Relaxed crystal structures

BaNbF6 (R-3), relaxed in r2SCAN:
{"group": "R-3", "cell": {"a": 7.498, "c": 7.261}, "sites": [["Ba", "3a", 0, 0, 0], ["Nb", "3b", 0, 0, 0.5], ["F", "18f", 0.2418, 1.0735, 0.341]]}

AgNbF6 (P42/mcm), relaxed in PBEsol:
{"group": "P4_2/mcm", "cell": {"a": 4.999, "c": 9.392}, "sites": [["Nb", "2a", 0, 0, 0], ["Ag", "2d", 0.5, 0.5, 0.25], ["F", "4i", 0.2694, 0.2694, 0], ["F", "8o", 0.1927, 0.1927, 0.358]]}

BaNbF6 (R-3m), relaxed in r2SCAN:
{"group": "R-3m", "cell": {"a": 6.6, "c": 15.226}, "sites": [["Ba", "3a", 0, 0, 0], ["Nb", "3b", 0, 0, 0.5], ["F", "18h", 0.1464, 0.8536, 0.57]]}

KNbF6 (Fm-3m), relaxed in PBEsol:
{"group": "Fm-3m", "cell": {"a": 9.103}, "sites": [["Nb", "4a", 0, 0, 0], ["K", "4b", 0.5, 0.5, 0.5], ["F", "24e", 0.2091, 0, 0]]}

PbNbF6 (R-3m), relaxed in r2SCAN:
{"group": "R-3m", "cell": {"a": 6.399, "c": 14.739}, "sites": [["Pb", "3a", 0, 0, 0], ["Nb", "3b", 0, 0, 0.5], ["F", "18h", 0.151, 0.849, 0.5723]]}

BaNbF7 (Pa-3), relaxed in PBEsol:
{"group": "Pa-3", "cell": {"a": 9.883}, "sites": [["Ba", "4a", 0, 0, 0], ["Ba", "4b", 0.5, 0.5, 0.5], ["Nb", "8c", 0.2233, 0.2233, 0.2233], ["F", "8c", 0.3355, 0.3355, 0.3355], ["F", "24d", 0.1149, 0.2566, 0.0539], ["F", "24d", 0.3634, 0.2767, 0.0997]]}

BaNbF6 (C2/m), relaxed in r2SCAN:
{"group": "C2/m", "cell": {"a": 6.718, "b": 7.646, "c": 4.822, "beta": 100.93}, "sites": [["Ba", "2a", 0, 0, 0], ["Nb", "2d", 0, 0.5, 0.5], ["F", "4i", 0.2131, 0, 0.5624], ["F", "8j", 0.1041, 0.317, 0.7775]]}

NbNF2 (P3121), relaxed in PBEsol:
{"group": "P3_121", "cell": {"a": 5.71, "c": 6.739}, "sites": [["Nb", "3a", 0.2956, 0, "1/3"], ["N", "3b", 0.8225, 0, "5/6"], ["F", "6c", 0.6978, 0.2034, 0.4764]]}

Na2NbF6 (P-31m), relaxed in r2SCAN:
{"group": "P-31m", "cell": {"a": 5.542, "c": 4.543}, "sites": [["Nb", "1a", 0, 0, 0], ["Na", "2d", "1/3", "2/3", 0.5], ["F", "6k", 0.304, 0, 0.2331]]}
